Relaxed structures from a DFT study of an O vacancy holding one H in amorphous InGaZnO4

They can include metastable forms and reference structures, such as a clean host or a free molecule. Learned potentials proposed many of the starting structures, and made any amorphous part.

A periodic cell (Ga24HIn24O95Zn24, charge +1), relaxed in r2SCAN:
168
Lattice="12.8387 0 0 0 12.8387 0 0 0 12.8387" pbc="T T T"
O 2.429 6.089 0.129
O 12.616 9.397 0.122
In 12.682 12.623 0.151
In 6.582 12.247 0.336
O 9.784 6.556 0.4
Zn 3.063 10.563 0.447
O 6.701 3.782 0.464
O 7.11 10.029 0.492
Zn 11.389 2.809 0.563
In 0.792 7.681 0.644
O 9.925 9.736 0.582
In 8.488 8.223 0.674
In 1.646 2.377 0.785
Ga 5.238 2.76 0.87
Zn 9.422 11.596 0.907
O 2.725 8.563 0.968
O 5.469 0.988 1.137
O 4.969 6.186 1.104
O 1.496 11.626 1.291
Zn 8.424 3.572 1.447
O 4.763 11.181 1.352
O 12.623 1.576 1.551
Ga 3.421 5.217 1.574
O 11.233 11.973 1.569
Zn 11.647 10.041 1.72
O 7.975 12.336 1.945
O 1.943 4.015 2.045
O 10.411 4.04 2.044
Zn 10.789 6.001 1.962
O 12.672 6.65 2.203
Zn 4.242 12.785 2.247
O 2.653 1.178 2.334
O 4.576 3.64 2.44
In 6.135 9.885 2.378
O 7.573 8.261 2.58
Zn 6.015 6.748 2.73
Ga 3.035 8.111 2.785
O 7.589 2.405 2.889
O 7.511 5.338 2.905
Ga 1.703 12.439 2.915
Zn 11.712 0.485 2.968
O 2.799 6.275 3.053
Ga 8.291 0.752 3.236
O 4.79 8.434 3.22
In 0.736 5.157 3.435
O 10.006 6.81 3.533
O 1.609 8.967 3.518
O 11.306 9.374 3.502
O 10.114 1.426 3.623
In 2.993 2.759 3.62
Zn 9.301 8.588 3.62
Ga 10.563 3.249 3.696
In 6.276 3.828 3.686
Zn 12.69 8.042 3.751
O 3.198 11.873 3.922
O 0.365 12.788 4.062
O 12.314 3.57 4.166
Ga 8.7 5.808 4.238
O 6.102 10.634 4.301
O 5.238 5.683 4.359
O 9.331 4.122 4.804
O 2.197 4.237 4.796
Zn 2.163 10.246 4.828
O 8.261 12.65 4.808
O 4.395 1.894 4.882
O 12.696 6.485 4.893
Ga 3.474 5.624 4.958
Zn 5.181 9.164 5.121
O 9.007 9.603 5.188
Zn 4.218 12.798 5.35
In 11.019 10.119 5.512
Ga 7.172 11.383 5.583
Zn 9.825 0.719 5.681
O 2.556 6.996 5.739
O 6.689 3.786 5.765
O 11.014 12.139 5.797
O 8.115 6.544 5.876
O 0.563 10.366 5.951
O 3.623 9.991 6.138
Ga 8.451 3.326 6.232
In 12.614 3.271 6.195
In 0.163 12.431 6.192
In 6.087 5.954 6.407
Ga 0.846 6.547 6.372
O 5.916 12.674 6.361
O 10.719 2.485 6.455
O 5.32 7.86 6.46
In 4.807 2.917 6.635
O 0.685 1.526 6.716
O 4.148 4.897 6.693
Zn 8.255 8.627 6.665
O 8.457 1.578 6.938
O 2.767 12.663 6.865
O 7.227 10.242 7.068
O 0.702 4.845 7.174
In 3.314 8.158 7.32
O 11.379 9.089 7.263
Zn 9.269 6.013 7.487
Ga 6.895 0.808 7.593
Ga 3.292 11.099 7.623
O 0.992 7.82 7.675
O 8.695 4.228 7.834
H 11.061 5.713 7.837
Ga 0.273 9.726 7.836
Ga 2.064 1.218 7.875
O 3.148 2.647 7.892
O 6.053 2.353 8.17
O 12.628 11.556 8.226
In 2.472 4.565 8.308
O 8.931 7.704 8.302
In 10.062 2.289 8.434
Zn 5.99 9.822 8.433
O 2.186 9.896 8.473
O 6.22 5.875 8.572
O 3.042 6.48 8.783
O 4.559 11.203 8.936
O 4.66 8.524 9.035
Zn 10.575 8.806 8.978
O 11.96 3.178 9.092
Ga 11.799 5.026 9.123
O 7.164 12.774 9.157
In 6.993 3.908 9.316
Ga 4.786 6.7 9.408
O 10.341 0.483 9.453
O 1.384 0.753 9.505
Ga 1.09 7.561 9.561
Ga 11.447 11.857 9.566
O 0.566 5.772 9.673
O 12.657 8.964 9.713
O 10.07 10.569 9.851
O 8.715 2.697 10.036
Zn 5.382 12.66 9.964
O 7.198 9.403 10.087
In 8.082 7.407 10.212
Zn 3.502 9.78 10.186
In 8.165 11.33 10.213
O 2.265 3.66 10.315
O 10.634 5.263 10.548
O 4.024 1.012 10.632
In 0.212 2.166 10.631
O 5.398 3.839 10.677
O 7.769 5.368 10.798
Ga 2.464 0.04 10.875
Ga 3.887 2.875 10.916
O 10.06 8.079 10.873
O 2.071 8.177 11.039
O 4.586 6.469 11.192
Zn 0.761 9.97 11.21
Zn 9.226 4.19 11.325
O 2.453 11.109 11.348
O 12.183 11.426 11.264
O 6.134 11.457 11.325
In 9.548 1.255 11.354
In 1.235 5.11 11.582
Ga 10.858 6.654 11.739
Zn 10.91 9.786 11.694
O 11.559 1.293 11.845
Ga 6.216 9.482 11.755
O 4.425 9.225 11.928
O 8.623 12.392 12.049
O 1.457 0.951 12.105
O 12.606 6.534 12.137
O 7.041 7.636 12.093
In 6.109 5.469 12.207
Ga 3.522 7.589 12.239
O 0.232 3.491 12.348
O 9.492 2.899 12.732
O 3.633 3.085 12.779

A periodic cell (Ga24HIn24O95Zn24, charge +1), relaxed in HSE06:
168
Lattice="12.8387 0 0 0 12.8387 0 0 0 12.8387" pbc="T T T"
O 2.441 6.087 0.101
O 12.622 9.378 0.128
In 12.687 12.63 0.154
O 9.807 6.6 0.416
Zn 3.054 10.566 0.45
In 6.58 12.245 0.355
O 6.701 3.782 0.46
O 7.1 10.041 0.506
Zn 11.397 2.815 0.559
In 0.794 7.666 0.644
O 9.918 9.755 0.579
In 8.495 8.244 0.682
In 1.651 2.38 0.78
Ga 5.243 2.755 0.867
Zn 9.429 11.62 0.897
O 2.719 8.551 0.953
O 5.47 0.984 1.133
O 4.98 6.155 1.095
O 1.493 11.646 1.298
Zn 8.427 3.541 1.433
O 4.76 11.177 1.359
O 12.632 1.583 1.544
Ga 3.417 5.224 1.559
O 11.244 11.979 1.56
Zn 11.642 10.045 1.72
O 7.987 12.365 1.933
O 1.953 4.019 2.031
Zn 10.784 5.996 1.979
O 10.409 4.029 2.054
O 12.687 6.636 2.202
Zn 4.234 12.785 2.241
O 2.649 1.191 2.335
O 4.592 3.625 2.44
In 6.129 9.875 2.377
O 7.588 8.272 2.571
Zn 6.012 6.737 2.725
Ga 3.042 8.108 2.768
O 7.589 2.406 2.891
O 7.507 5.346 2.933
Ga 1.696 12.461 2.919
Zn 11.713 0.492 2.961
O 2.804 6.277 3.035
Ga 8.292 0.756 3.243
O 4.797 8.426 3.201
In 0.742 5.149 3.434
O 1.635 8.966 3.52
O 11.327 9.363 3.507
O 10.113 1.427 3.632
In 3.013 2.768 3.603
O 10.004 6.784 3.558
Zn 9.31 8.566 3.631
Ga 10.56 3.25 3.709
In 6.282 3.833 3.677
Zn 12.72 8.034 3.749
O 3.186 11.893 3.925
O 0.358 12.794 4.065
O 12.305 3.583 4.183
Ga 8.698 5.791 4.263
O 6.107 10.621 4.289
O 5.227 5.668 4.353
O 9.324 4.102 4.823
O 2.202 4.235 4.763
Zn 2.164 10.255 4.831
O 8.244 12.65 4.807
O 4.37 1.902 4.895
O 12.721 6.477 4.889
Ga 3.469 5.62 4.95
Zn 5.178 9.159 5.12
O 9.042 9.564 5.205
Zn 4.186 12.821 5.372
In 11.027 10.108 5.509
Ga 7.133 11.402 5.581
Zn 9.82 0.707 5.683
O 6.673 3.776 5.75
O 2.553 6.979 5.745
O 11.006 12.12 5.789
O 8.098 6.524 5.89
O 0.57 10.391 5.96
O 3.622 9.982 6.146
Ga 8.42 3.324 6.242
In 12.618 3.255 6.196
In 0.136 12.435 6.194
In 6.067 5.94 6.394
Ga 0.851 6.529 6.378
O 5.295 7.83 6.435
O 5.912 12.692 6.362
O 10.743 2.462 6.479
In 4.798 2.918 6.634
O 0.693 1.513 6.711
O 4.135 4.879 6.675
Zn 8.25 8.627 6.674
O 8.459 1.579 6.937
O 2.786 12.66 6.899
O 7.187 10.226 7.032
O 0.715 4.821 7.166
In 3.316 8.143 7.311
O 11.391 9.104 7.262
Zn 9.245 6.012 7.504
Ga 6.897 0.814 7.597
Ga 3.29 11.083 7.629
O 0.991 7.813 7.668
O 8.686 4.219 7.837
H 11.07 5.703 7.845
Ga 0.275 9.738 7.836
Ga 2.062 1.216 7.88
O 3.143 2.644 7.886
O 6.061 2.365 8.151
O 12.617 11.565 8.232
In 2.481 4.558 8.296
O 8.922 7.705 8.326
In 10.062 2.294 8.435
Zn 5.992 9.831 8.448
O 6.182 5.825 8.54
O 2.18 9.885 8.467
O 3.047 6.465 8.768
O 4.549 11.188 8.946
O 4.662 8.508 9.011
Zn 10.575 8.827 8.974
O 11.94 3.184 9.131
Ga 11.789 5.027 9.15
O 7.151 12.752 9.144
In 6.983 3.912 9.312
Ga 4.786 6.691 9.39
O 10.355 0.504 9.464
O 1.38 0.776 9.515
Ga 1.084 7.567 9.546
Ga 11.439 11.861 9.574
O 0.554 5.783 9.676
O 12.662 8.972 9.708
O 10.054 10.588 9.853
O 8.712 2.7 10.029
Zn 5.373 12.644 9.976
O 7.203 9.423 10.101
In 8.11 7.439 10.247
Zn 3.497 9.767 10.18
In 8.16 11.348 10.235
O 2.295 3.69 10.307
O 4.013 1.012 10.626
In 0.194 2.157 10.64
O 10.626 5.288 10.564
O 5.414 3.821 10.689
O 7.753 5.395 10.784
Ga 2.455 0.048 10.879
Ga 3.891 2.875 10.917
O 10.08 8.089 10.881
O 2.081 8.176 11.011
O 4.613 6.483 11.18
Zn 0.757 9.972 11.209
In 9.555 1.273 11.35
Zn 9.211 4.203 11.301
O 2.448 11.116 11.346
O 12.175 11.43 11.273
O 6.148 11.471 11.346
In 1.243 5.108 11.566
Zn 10.913 9.796 11.7
Ga 10.874 6.669 11.755
Ga 6.219 9.49 11.766
O 11.557 1.291 11.855
O 4.431 9.22 11.916
O 8.627 12.421 12.041
O 1.451 0.954 12.11
O 12.619 6.522 12.142
O 7.066 7.66 12.103
In 6.103 5.455 12.194
Ga 3.517 7.59 12.209
O 0.253 3.489 12.33
O 9.504 2.915 12.713
O 3.639 3.069 12.778

A periodic cell (Ga24HIn24O95Zn24, net moment 1 μB), relaxed in r2SCAN:
168
Lattice="12.8387 0 0 0 12.8387 0 0 0 12.8387" pbc="T T T"
O 9.416 2.78 0.004
O 2.441 6.088 0.146
O 12.637 9.411 0.15
In 12.674 12.587 0.176
In 6.573 12.206 0.324
O 6.686 3.763 0.414
O 9.813 6.566 0.511
O 9.928 9.7 0.54
O 7.097 9.981 0.523
Zn 3.101 10.567 0.471
Zn 11.35 2.753 0.606
In 0.826 7.71 0.701
In 8.479 8.204 0.67
In 1.632 2.365 0.86
Ga 5.241 2.755 0.884
Zn 9.395 11.555 0.858
O 2.768 8.569 0.965
O 5.45 0.971 1.099
O 5.001 6.175 1.091
O 1.55 11.667 1.301
O 4.797 11.177 1.406
Zn 8.379 3.598 1.51
O 12.616 1.517 1.593
Ga 3.445 5.232 1.591
O 11.202 11.925 1.561
Zn 11.589 9.99 1.721
Zn 10.886 5.977 2.015
O 7.957 12.27 1.965
O 1.951 4.041 2.11
O 10.49 4.014 2.051
O 12.743 6.68 2.278
Zn 4.252 12.798 2.266
O 2.667 1.221 2.405
O 4.604 3.654 2.458
In 6.249 9.944 2.486
O 7.646 8.212 2.605
Zn 6.104 6.75 2.689
O 7.626 5.215 2.814
Ga 3.129 8.172 2.813
O 7.527 2.348 2.881
Ga 1.727 12.453 2.944
Zn 11.688 0.385 2.986
O 2.864 6.334 3.043
Ga 8.279 0.723 3.238
O 4.901 8.451 3.153
O 1.724 9.136 3.454
O 11.326 9.338 3.52
O 10.12 1.375 3.603
In 0.829 5.237 3.566
O 10.129 6.688 3.639
In 3.013 2.84 3.673
Ga 10.634 3.179 3.677
In 6.298 3.827 3.727
Zn 9.327 8.426 3.707
Zn 0.019 8.188 3.763
O 3.23 11.939 3.971
O 0.359 12.736 4.072
Ga 8.776 5.653 4.204
O 12.332 3.659 4.256
O 5.401 5.749 4.322
O 6.125 10.559 4.449
O 9.352 3.958 4.79
O 8.207 12.665 4.834
O 2.345 4.396 4.866
Ga 3.6 5.816 4.941
Zn 2.265 10.28 4.889
O 4.357 1.994 4.987
O 0.384 6.756 4.964
Zn 5.086 8.982 5.161
O 9.024 9.486 5.234
Zn 4.182 0.059 5.415
O 3.454 7.562 5.445
In 10.984 10.076 5.524
Zn 9.758 0.666 5.731
Ga 7.106 11.45 5.709
O 6.681 3.78 5.794
O 8.212 6.33 5.822
O 10.989 12.095 5.751
O 0.614 10.364 5.988
O 3.693 10.046 6.232
In 0.128 12.409 6.195
In 12.513 3.199 6.274
Ga 8.422 3.321 6.267
In 6.192 6.106 6.417
O 5.85 12.732 6.428
O 10.691 2.318 6.51
Ga 12.644 6.617 6.65
O 6.184 8.198 6.567
O 0.693 1.493 6.691
In 4.73 3.138 6.686
O 4.261 5.158 6.682
H 11.039 6.35 6.685
Zn 8.098 8.702 6.71
O 8.385 1.581 7.006
O 2.809 12.716 6.964
O 0.393 4.872 7.214
O 11.448 8.977 7.229
In 3.013 8.162 7.332
O 7.459 10.583 7.338
Zn 9.438 6.024 7.368
Ga 6.794 0.881 7.666
O 0.908 7.702 7.69
Ga 3.303 11.122 7.678
O 2.974 2.837 7.826
Ga 2.052 1.278 7.899
O 8.782 4.233 7.854
Ga 0.248 9.752 7.868
O 5.955 2.449 8.193
O 12.533 11.548 8.226
O 8.949 7.671 8.271
Zn 5.985 9.655 8.25
In 2.123 4.624 8.417
In 9.994 2.257 8.488
O 2.115 9.899 8.461
O 6.257 5.942 8.626
O 2.939 6.449 8.795
O 4.538 8.463 8.856
Zn 10.538 8.745 8.947
O 4.558 11.139 8.989
O 11.932 3.085 9.149
O 7.097 0.1 9.28
In 6.989 3.933 9.332
Ga 11.649 4.931 9.282
Ga 4.709 6.668 9.348
O 10.227 0.416 9.48
O 1.37 0.762 9.516
Ga 1.006 7.522 9.632
Ga 11.377 11.828 9.595
O 0.505 5.709 9.741
O 12.614 8.953 9.729
O 10.029 10.497 9.829
O 7.136 9.342 10.031
In 8.091 11.293 10.011
Zn 5.326 12.619 10.02
O 8.668 2.684 10.097
In 8.034 7.355 10.143
Zn 3.537 9.766 10.177
O 2.18 3.63 10.392
O 3.986 1.031 10.631
In 0.188 2.141 10.705
O 5.339 3.88 10.664
O 7.781 5.334 10.826
Ga 2.438 0.044 10.893
Ga 3.849 2.895 10.947
O 10.726 5.036 10.886
O 10.048 7.971 10.865
O 2.05 8.19 11.036
O 4.572 6.504 11.152
Zn 0.764 9.965 11.238
O 6.112 11.396 11.327
O 12.154 11.398 11.267
In 9.478 1.193 11.395
O 2.452 11.108 11.352
Zn 9.135 4.108 11.467
In 1.17 5.087 11.689
Ga 6.231 9.453 11.747
Zn 10.889 9.725 11.652
Ga 10.841 6.611 11.829
O 11.509 1.251 11.878
O 4.429 9.212 11.887
O 8.579 12.292 12.004
O 1.435 0.946 12.138
O 7.052 7.615 12.071
In 6.074 5.465 12.18
O 12.62 6.604 12.166
Ga 3.512 7.593 12.228
O 0.202 3.458 12.448
O 3.612 3.085 12.816

A periodic cell (Ga24HIn24O95Zn24, net moment 1 μB), relaxed in HSE06:
168
Lattice="12.8387 0 0 0 12.8387 0 0 0 12.8387" pbc="T T T"
O 2.452 6.085 0.119
O 12.638 9.392 0.157
In 12.675 12.598 0.183
In 6.566 12.207 0.35
O 6.68 3.759 0.405
O 9.841 6.615 0.52
O 9.916 9.722 0.543
O 7.083 9.993 0.539
Zn 3.081 10.571 0.48
Zn 11.357 2.765 0.606
In 0.826 7.698 0.702
In 8.484 8.225 0.676
In 1.635 2.366 0.857
Ga 5.244 2.747 0.885
Zn 9.4 11.583 0.856
O 2.757 8.558 0.952
O 5.451 0.966 1.11
O 5.011 6.146 1.076
O 1.539 11.686 1.315
O 4.785 11.175 1.411
Zn 8.373 3.582 1.502
O 12.626 1.525 1.589
Ga 3.445 5.237 1.577
O 11.213 11.93 1.556
Zn 11.584 9.996 1.726
Zn 10.882 5.974 2.025
O 7.968 12.303 1.952
O 1.964 4.043 2.091
O 10.499 4.007 2.061
O 12.757 6.666 2.272
Zn 4.244 12.795 2.275
O 2.659 1.236 2.407
O 4.619 3.642 2.459
In 6.222 9.924 2.479
O 7.642 8.21 2.59
Zn 6.107 6.737 2.677
O 7.638 5.204 2.824
Ga 3.124 8.165 2.8
O 7.53 2.35 2.883
Zn 11.689 0.393 2.979
O 2.868 6.333 3.024
Ga 1.716 12.481 2.953
O 4.892 8.441 3.142
Ga 8.281 0.731 3.242
O 1.733 9.125 3.46
O 11.342 9.329 3.53
O 10.122 1.378 3.609
In 0.838 5.224 3.554
O 10.121 6.67 3.648
In 3.033 2.848 3.658
Ga 10.637 3.179 3.685
In 6.304 3.831 3.717
Zn 9.319 8.404 3.707
Zn 0.032 8.169 3.771
O 3.215 11.961 3.975
O 0.349 12.749 4.08
Ga 8.781 5.628 4.217
O 12.336 3.655 4.26
O 5.403 5.744 4.305
O 6.123 10.548 4.426
O 9.363 3.941 4.809
O 2.352 4.395 4.829
O 8.2 12.663 4.827
Ga 3.606 5.811 4.927
Zn 2.263 10.29 4.889
O 4.326 2.001 5.002
O 0.375 6.718 4.957
Zn 5.082 8.972 5.161
O 9.036 9.45 5.236
Zn 4.16 0.078 5.439
O 3.444 7.547 5.45
In 10.967 10.07 5.517
Zn 9.756 0.66 5.731
Ga 7.079 11.456 5.688
O 6.673 3.76 5.77
O 8.204 6.292 5.829
O 10.978 12.078 5.755
O 0.63 10.397 6.004
O 3.689 10.035 6.235
In 0.098 12.414 6.199
In 12.531 3.169 6.258
Ga 8.399 3.324 6.273
In 6.183 6.09 6.401
O 5.858 12.75 6.414
O 10.728 2.289 6.534
O 6.177 8.164 6.548
O 4.269 5.139 6.641
O 0.713 1.474 6.689
In 4.728 3.135 6.686
H 11.07 6.379 6.731
Ga 12.682 6.561 6.652
Zn 8.072 8.704 6.706
O 8.397 1.585 7.003
O 2.846 12.718 7.009
O 0.417 4.825 7.21
O 11.442 9.04 7.241
In 3.008 8.147 7.329
O 7.42 10.566 7.293
Zn 9.418 6.028 7.384
Ga 6.807 0.88 7.659
O 0.905 7.688 7.684
Ga 3.299 11.101 7.681
O 2.977 2.836 7.833
Ga 2.06 1.275 7.91
O 8.781 4.222 7.854
Ga 0.242 9.78 7.869
O 5.973 2.453 8.172
O 12.533 11.571 8.245
O 8.936 7.674 8.295
Zn 5.977 9.666 8.264
In 2.122 4.608 8.434
In 9.997 2.268 8.486
O 2.11 9.881 8.453
O 6.221 5.885 8.587
O 2.953 6.422 8.764
O 4.536 8.444 8.835
Zn 10.521 8.782 8.937
O 4.546 11.118 9
O 11.917 3.089 9.196
O 7.087 0.068 9.259
In 6.979 3.937 9.324
Ga 11.649 4.93 9.303
Ga 4.712 6.652 9.326
O 10.248 0.449 9.498
O 1.371 0.786 9.531
Ga 0.992 7.531 9.617
Ga 11.369 11.842 9.607
O 0.508 5.714 9.74
O 12.618 8.964 9.725
O 10.011 10.528 9.842
O 7.142 9.364 10.049
Zn 5.321 12.601 10.021
O 8.664 2.691 10.089
In 8.083 11.315 10.075
In 8.065 7.389 10.181
Zn 3.523 9.745 10.174
O 2.198 3.644 10.398
O 3.98 1.022 10.631
In 0.176 2.132 10.72
O 5.346 3.862 10.668
O 7.758 5.361 10.81
Ga 2.43 0.047 10.899
O 10.711 5.078 10.887
O 10.064 7.993 10.874
Ga 3.853 2.885 10.952
O 2.063 8.185 11.002
O 4.594 6.514 11.135
Zn 0.755 9.968 11.239
O 12.146 11.406 11.28
In 9.488 1.223 11.394
Zn 9.126 4.13 11.437
O 2.441 11.112 11.355
O 6.126 11.411 11.352
In 1.178 5.086 11.679
Zn 10.886 9.744 11.662
Ga 10.858 6.637 11.838
Ga 6.229 9.459 11.76
O 11.509 1.254 11.895
O 4.432 9.204 11.88
O 8.58 12.335 12.007
O 1.43 0.949 12.144
O 7.075 7.639 12.081
In 6.063 5.446 12.162
O 12.638 6.6 12.162
Ga 3.508 7.59 12.199
O 0.219 3.461 12.437
O 9.426 2.811 12.822
O 3.619 3.064 12.816

A periodic cell (Ga24HIn24O95Zn24, charge -1), relaxed in r2SCAN:
168
Lattice="12.8387 0 0 0 12.8387 0 0 0 12.8387" pbc="T T T"
O 9.409 2.738 0.05
O 2.414 6.087 0.124
O 12.651 9.432 0.16
In 12.676 12.598 0.169
In 6.577 12.198 0.31
O 6.703 3.775 0.425
Zn 3.106 10.569 0.447
O 9.932 9.697 0.541
O 7.089 9.97 0.503
Zn 11.35 2.754 0.615
O 9.805 6.567 0.552
In 8.475 8.204 0.634
In 0.816 7.717 0.723
In 1.637 2.372 0.858
Ga 5.263 2.757 0.892
O 2.765 8.569 0.938
Zn 9.395 11.55 0.854
O 5.46 0.968 1.083
O 5.013 6.151 1.088
O 1.565 11.678 1.283
O 4.802 11.174 1.394
Zn 8.398 3.603 1.536
O 12.625 1.511 1.6
Ga 3.439 5.238 1.567
O 11.202 11.93 1.557
Zn 11.591 9.997 1.72
Zn 10.886 5.97 2.044
O 7.954 12.254 1.966
O 1.969 4.04 2.118
O 10.511 4.008 2.069
O 12.75 6.66 2.285
Zn 4.262 12.796 2.252
O 2.68 1.223 2.396
O 4.635 3.64 2.471
In 6.263 9.947 2.48
O 7.66 8.215 2.583
Zn 6.131 6.753 2.676
Ga 3.144 8.18 2.788
O 7.528 2.335 2.881
O 7.691 5.222 2.853
Ga 1.741 12.453 2.931
Zn 11.695 0.379 2.993
O 2.893 6.346 3.022
O 4.914 8.455 3.126
Ga 8.288 0.714 3.237
O 1.742 9.159 3.419
O 11.344 9.33 3.516
O 10.127 1.371 3.601
In 0.875 5.235 3.594
In 3.046 2.833 3.672
Ga 10.658 3.172 3.694
In 6.329 3.849 3.721
O 10.157 6.685 3.677
Zn 9.332 8.411 3.69
Zn 0.043 8.191 3.761
O 3.244 11.936 3.957
O 0.375 12.722 4.061
O 12.342 3.674 4.298
Ga 8.821 5.647 4.285
O 5.464 5.784 4.316
O 6.132 10.538 4.449
O 9.364 3.923 4.811
O 8.214 12.638 4.823
O 2.438 4.41 4.856
Ga 3.671 5.838 4.94
O 0.564 6.804 4.946
Zn 2.27 10.277 4.881
O 4.328 1.971 5.027
Zn 5.093 8.96 5.163
O 9.013 9.485 5.208
Zn 4.184 0.04 5.419
O 3.488 7.583 5.437
In 10.969 10.088 5.507
Zn 9.742 0.652 5.75
Ga 7.123 11.418 5.71
O 11.003 12.11 5.706
O 6.673 3.749 5.778
O 8.324 6.275 5.941
O 0.618 10.371 5.982
O 3.691 10.05 6.227
In 0.134 12.418 6.19
In 12.465 3.209 6.342
Ga 8.402 3.295 6.277
H 11.098 6.531 6.413
O 5.851 12.691 6.422
O 10.666 2.294 6.536
In 6.288 6.095 6.455
Ga 12.665 6.601 6.579
O 6.229 8.191 6.553
O 0.693 1.506 6.672
In 4.704 3.164 6.692
O 4.355 5.2 6.677
Zn 8.159 8.65 6.71
O 8.366 1.543 7.002
O 2.801 12.723 6.968
O 0.471 4.892 7.103
In 2.968 8.149 7.32
O 11.393 9.096 7.264
O 7.486 10.566 7.346
Zn 9.67 5.94 7.6
Ga 6.767 0.869 7.656
O 0.861 7.725 7.683
Ga 3.293 11.121 7.671
O 2.951 2.873 7.846
Ga 2.047 1.299 7.889
O 8.673 4.159 7.89
Ga 0.224 9.777 7.865
O 5.92 2.43 8.191
Zn 5.991 9.618 8.216
O 12.539 11.584 8.232
O 8.953 7.666 8.278
In 9.968 2.272 8.518
In 2.022 4.621 8.477
O 2.095 9.908 8.453
O 6.287 5.986 8.685
O 2.927 6.425 8.755
O 4.516 8.457 8.822
Zn 10.512 8.739 8.966
O 4.55 11.136 8.979
O 11.91 3.138 9.13
Ga 11.43 5.022 9.239
O 7.075 0.096 9.277
In 6.983 3.907 9.344
Ga 4.682 6.662 9.326
O 10.21 0.412 9.486
O 1.355 0.797 9.508
Ga 0.925 7.52 9.626
Ga 11.367 11.832 9.598
O 0.434 5.711 9.72
O 12.571 8.972 9.74
O 10.019 10.499 9.854
O 7.115 9.332 10.017
In 8.072 11.281 9.979
Zn 5.304 12.616 10.017
O 8.651 2.66 10.147
In 7.985 7.32 10.108
Zn 3.518 9.765 10.147
O 2.148 3.637 10.43
O 3.971 1.04 10.632
In 0.154 2.187 10.689
O 5.328 3.876 10.666
O 7.791 5.307 10.85
Ga 2.413 0.062 10.878
O 10.004 7.942 10.897
Ga 3.83 2.904 10.959
O 10.796 4.939 11.031
O 2.031 8.2 10.988
O 4.549 6.5 11.137
Zn 0.76 9.971 11.238
O 2.442 11.123 11.334
O 6.096 11.391 11.319
O 12.152 11.404 11.268
In 9.475 1.174 11.416
Zn 9.137 4.084 11.51
Zn 10.888 9.706 11.646
In 1.078 5.114 11.68
Ga 6.212 9.446 11.729
O 11.509 1.257 11.875
Ga 10.808 6.578 11.851
O 4.407 9.211 11.86
O 8.566 12.274 12.005
O 1.423 0.969 12.127
O 12.601 6.683 12.143
O 7.029 7.606 12.055
In 6.065 5.463 12.168
Ga 3.471 7.594 12.183
O 0.198 3.462 12.483
O 3.628 3.093 12.831
